Relaxed point defects in TiSc2O5 (Cmcm)

Each is one defect in a periodic cell, named by the atoms that it adds and removes. Nearby atoms may have rearranged, and its site needn't be the most stable one. Unless it was free, the lattice is the bulk crystal's, which may come from another functional.

Ti in place of one Sc atom (O100Sc39Ti21, charge +1), relaxed in r2SCAN:
160
Lattice="5.8072 -5.1281 10.063 5.8072 -5.1281 -10.063 13.5502 5.1281 0" pbc="T T T"
Sc 15.491 -1.453 -9.409
O 13.553 -2.058 -9.216
O 5.807 -4.632 -8.791
Ti 9.683 -3.292 -7.55
Ti 13.553 -3.296 -7.546
O 7.725 -2.684 -7.549
O 11.607 -2.701 -7.545
O 15.489 -2.699 -7.544
O 5.804 -4.558 -6.155
O 9.67 -4.625 -6.249
O 13.55 -4.628 -6.246
O 15.492 0.5 -6.249
O 9.66 -2.065 -5.866
O 13.544 -2.059 -5.876
O 17.427 -2.036 -5.876
O 21.284 -2.034 -5.875
O 5.805 -2.087 -5.835
Sc 9.677 -6.579 -5.688
Sc 11.606 -1.456 -5.686
Sc 15.482 -1.455 -5.69
Sc 7.734 -1.448 -5.7
Sc 19.354 -1.421 -5.686
Ti 5.807 -3.701 -4.423
Sc 9.655 -3.682 -4.384
Sc 13.543 -3.675 -4.377
Sc 17.425 -3.656 -4.376
Sc 15.509 1.441 -4.382
O 3.974 -3.157 -4.219
O 7.638 -3.155 -4.221
O 11.594 -3.082 -4.188
O 15.488 -3.072 -4.183
O 19.357 -2.97 -4.182
O 13.569 2.043 -4.182
O 9.686 -5.627 -3.82
O 13.548 -5.63 -3.819
O 7.741 -0.53 -3.832
O 11.603 -0.504 -3.823
O 15.481 -0.501 -3.822
O 19.357 -0.342 -3.803
O 5.807 -2.486 -2.574
O 11.615 -7.564 -2.509
Ti 9.686 -6.959 -2.517
Ti 13.55 -6.96 -2.519
O 9.636 -2.437 -2.547
O 13.541 -2.419 -2.523
O 17.431 -2.407 -2.513
O 21.291 -2.411 -2.51
Ti 3.89 -1.837 -2.506
Ti 7.719 -1.831 -2.507
Ti 11.596 -1.832 -2.524
Ti 15.475 -1.831 -2.516
Ti 19.355 -1.833 -2.475
O 15.527 2.685 -2.544
Ti 13.562 3.29 -2.519
O 9.678 -5.626 -1.215
O 13.549 -5.625 -1.216
O 17.423 -5.622 -1.213
O 21.294 -5.625 -1.212
O 3.908 -0.508 -1.226
O 7.705 -0.506 -1.226
O 11.596 -0.5 -1.221
O 15.486 -0.501 -1.214
O 19.359 -0.498 -1.208
O 11.599 -3.065 -0.859
O 15.482 -3.07 -0.854
O 19.359 -3.055 -0.879
O 13.564 2.058 -0.854
O 9.684 -8.198 -0.844
O 13.55 -8.196 -0.841
O 3.882 -3.064 -0.844
O 7.731 -3.061 -0.847
O 9.68 2.06 -0.85
Sc 5.808 -3.673 -0.651
Sc 9.666 -3.669 -0.657
Sc 13.539 -3.668 -0.661
Sc 17.413 -3.671 -0.655
Sc 21.305 -3.675 -0.655
Sc 15.499 1.449 -0.656
Sc 7.74 1.459 -0.657
Sc 11.617 1.455 -0.663
Sc 11.62 -8.807 -0.648
Sc 9.667 -6.57 0.648
Sc 13.558 -6.569 0.646
Sc 11.611 -1.446 0.65
Sc 17.427 -6.576 0.655
Sc 7.736 -1.45 0.663
Sc 3.872 -1.449 0.664
Sc 15.486 -1.45 0.656
Sc 19.355 -1.446 0.672
Sc 13.555 3.668 0.654
O 15.486 -7.182 0.849
O 9.674 -2.053 0.845
O 13.548 -2.054 0.842
O 17.425 -2.057 0.843
O 21.29 -2.057 0.845
O 11.621 3.071 0.841
O 15.489 3.071 0.842
O 11.612 -7.18 0.857
O 5.804 -2.057 0.852
O 5.805 -4.625 1.214
O 9.672 -4.621 1.21
O 13.546 -4.62 1.209
O 17.428 -4.621 1.211
O 21.296 -4.622 1.212
O 3.862 0.507 1.209
O 7.743 0.504 1.207
O 11.625 0.508 1.212
O 15.484 0.507 1.217
Ti 11.615 -8.376 2.487
O 9.69 -7.811 2.514
Ti 5.807 -3.293 2.523
Ti 9.685 -3.288 2.514
Ti 13.55 -3.288 2.512
Ti 17.42 -3.294 2.52
Ti 21.289 -3.295 2.515
O 3.868 -2.695 2.521
O 7.744 -2.696 2.517
O 11.615 -2.688 2.513
O 15.486 -2.694 2.517
O 19.364 -2.696 2.52
Ti 11.619 1.839 2.515
Ti 15.482 1.842 2.518
O 13.55 2.458 2.527
O 5.809 -4.631 3.82
O 9.693 -4.631 3.815
O 13.538 -4.631 3.815
O 17.417 -4.627 3.817
O 11.63 0.516 3.825
O 15.469 0.517 3.826
O 5.806 -2.06 4.188
O 9.682 -2.062 4.189
O 13.554 -2.062 4.187
O 17.428 -2.056 4.19
O 21.311 -2.069 4.2
Sc 9.684 -6.577 4.363
Sc 7.744 -1.454 4.378
Sc 19.367 -1.457 4.384
Sc 11.62 -1.445 4.38
Sc 15.489 -1.445 4.38
Sc 5.808 -3.677 5.687
Sc 9.682 -3.682 5.687
Sc 13.549 -3.678 5.686
Sc 17.425 -3.674 5.688
Sc 15.481 1.473 5.687
O 3.866 -3.07 5.88
O 7.746 -3.075 5.88
O 11.615 -3.067 5.88
O 15.487 -3.066 5.879
O 9.681 -5.662 6.233
O 11.635 -0.486 6.247
O 15.469 -0.486 6.247
O 19.371 -0.506 6.25
O 9.68 -2.428 7.546
O 13.551 -2.428 7.545
O 17.432 -2.42 7.543
Ti 11.615 -1.825 7.546
Ti 15.484 -1.828 7.545
O 19.379 -0.502 8.859
O 11.613 -3.062 9.218
Sc 9.681 -3.67 9.406

Sc in place of one Ti atom (O100Sc41Ti19, charge -1), relaxed in r2SCAN:
160
Lattice="5.8072 -5.1281 10.063 5.8072 -5.1281 -10.063 13.5502 5.1281 0" pbc="T T T"
Sc 15.496 -1.44 -9.407
O 13.562 -2.052 -9.223
O 5.81 -4.682 -8.95
Ti 9.675 -3.259 -7.547
Ti 13.554 -3.281 -7.547
O 11.625 -2.668 -7.547
O 15.487 -2.69 -7.547
O 7.841 -2.594 -7.547
O 9.671 -4.611 -6.249
O 13.546 -4.618 -6.249
O 15.496 0.512 -6.248
O 5.81 -4.682 -6.145
O 13.562 -2.052 -5.871
O 17.422 -2.069 -5.873
O 21.293 -2.066 -5.874
O 9.701 -2.049 -5.841
Sc 9.671 -6.565 -5.691
Sc 19.358 -1.451 -5.668
Sc 7.747 -1.446 -5.673
Sc 11.626 -1.446 -5.679
Sc 15.496 -1.44 -5.688
Sc 5.808 -3.687 -4.379
Sc 9.681 -3.67 -4.378
Sc 13.552 -3.674 -4.376
Sc 17.42 -3.677 -4.377
Sc 15.485 1.458 -4.38
O 3.869 -3.068 -4.167
O 7.749 -3.067 -4.162
O 11.621 -3.07 -4.175
O 15.485 -3.071 -4.182
O 19.356 -3.094 -4.166
O 13.543 2.049 -4.192
O 9.677 -5.627 -3.826
O 13.553 -5.626 -3.827
O 7.763 -0.486 -3.801
O 11.621 -0.497 -3.811
O 15.489 -0.5 -3.818
O 19.357 -0.516 -3.773
O 11.614 -7.54 -2.532
Ti 9.678 -6.961 -2.517
Ti 13.543 -6.958 -2.517
O 5.806 -2.412 -2.499
O 9.683 -2.422 -2.508
O 13.552 -2.424 -2.513
O 17.414 -2.437 -2.512
O 21.292 -2.434 -2.517
Ti 3.871 -1.833 -2.515
Ti 7.736 -1.83 -2.514
Ti 11.61 -1.834 -2.513
Ti 15.488 -1.834 -2.517
Ti 19.359 -1.845 -2.508
O 15.485 2.694 -2.515
Ti 13.551 3.283 -2.524
O 9.656 -5.615 -1.229
O 13.57 -5.615 -1.23
O 17.428 -5.625 -1.22
O 21.296 -5.628 -1.214
O 3.87 -0.499 -1.205
O 7.746 -0.497 -1.204
O 11.611 -0.503 -1.209
O 15.494 -0.502 -1.213
O 19.348 -0.503 -1.197
O 9.676 -8.196 -0.865
O 13.556 -8.195 -0.869
O 13.549 2.034 -0.866
O 3.871 -3.068 -0.843
O 7.741 -3.064 -0.84
O 11.613 -3.072 -0.843
O 15.481 -3.07 -0.844
O 19.35 -3.079 -0.84
O 9.677 2.057 -0.849
Sc 11.616 -8.815 -0.653
Sc 5.804 -3.674 -0.653
Sc 9.673 -3.669 -0.656
Sc 13.549 -3.669 -0.657
Sc 17.417 -3.673 -0.655
Sc 21.292 -3.67 -0.652
Sc 7.745 1.454 -0.655
Sc 11.613 1.451 -0.655
Sc 15.488 1.451 -0.655
Sc 9.672 -6.573 0.642
Sc 13.555 -6.574 0.641
Sc 17.433 -6.574 0.647
Sc 13.55 3.678 0.637
Sc 11.613 -1.452 0.657
Sc 3.863 -1.437 0.66
Sc 7.738 -1.445 0.658
Sc 15.484 -1.45 0.655
Sc 19.347 -1.444 0.655
O 15.509 -7.177 0.81
O 11.615 -7.137 0.759
O 17.413 -2.057 0.846
O 21.272 -2.051 0.815
O 5.801 -2.046 0.848
O 9.676 -2.047 0.849
O 13.549 -2.05 0.848
O 11.614 3.059 0.841
O 15.486 3.062 0.842
O 5.799 -4.616 1.218
O 9.669 -4.617 1.21
O 13.556 -4.619 1.209
O 17.423 -4.623 1.214
O 21.304 -4.616 1.217
O 3.864 0.517 1.217
O 7.738 0.51 1.217
O 11.612 0.498 1.216
O 15.484 0.5 1.216
Sc 11.616 -8.4 2.516
O 9.584 -7.725 2.516
Ti 5.801 -3.281 2.516
Ti 9.677 -3.291 2.516
Ti 13.554 -3.294 2.516
Ti 17.424 -3.288 2.516
Ti 21.301 -3.26 2.516
O 3.869 -2.689 2.516
O 7.741 -2.691 2.516
O 11.613 -2.702 2.516
O 15.483 -2.697 2.516
O 19.347 -2.678 2.516
Ti 11.622 1.838 2.516
Ti 15.476 1.842 2.516
O 13.549 2.419 2.516
O 5.799 -4.616 3.814
O 9.669 -4.617 3.821
O 13.556 -4.619 3.822
O 17.423 -4.623 3.817
O 11.612 0.498 3.815
O 15.484 0.5 3.815
O 17.413 -2.057 4.186
O 21.272 -2.051 4.216
O 5.801 -2.046 4.184
O 9.676 -2.047 4.182
O 13.549 -2.049 4.183
O 11.615 -7.137 4.272
Sc 9.672 -6.573 4.39
Sc 11.613 -1.452 4.374
Sc 7.738 -1.445 4.373
Sc 15.484 -1.449 4.377
Sc 19.347 -1.444 4.377
Sc 5.804 -3.674 5.684
Sc 9.673 -3.668 5.687
Sc 13.549 -3.669 5.688
Sc 17.417 -3.673 5.686
Sc 15.488 1.451 5.686
O 3.871 -3.068 5.875
O 7.741 -3.064 5.871
O 11.613 -3.072 5.874
O 15.481 -3.07 5.875
O 11.611 -0.503 6.24
O 15.494 -0.502 6.244
O 19.348 -0.503 6.228
O 9.656 -5.615 6.26
O 9.683 -2.422 7.539
O 13.552 -2.424 7.544
O 17.414 -2.437 7.543
Ti 11.61 -1.834 7.544
Ti 15.487 -1.834 7.548
O 19.356 -0.516 8.804
O 11.621 -3.07 9.206
Sc 9.681 -3.67 9.409
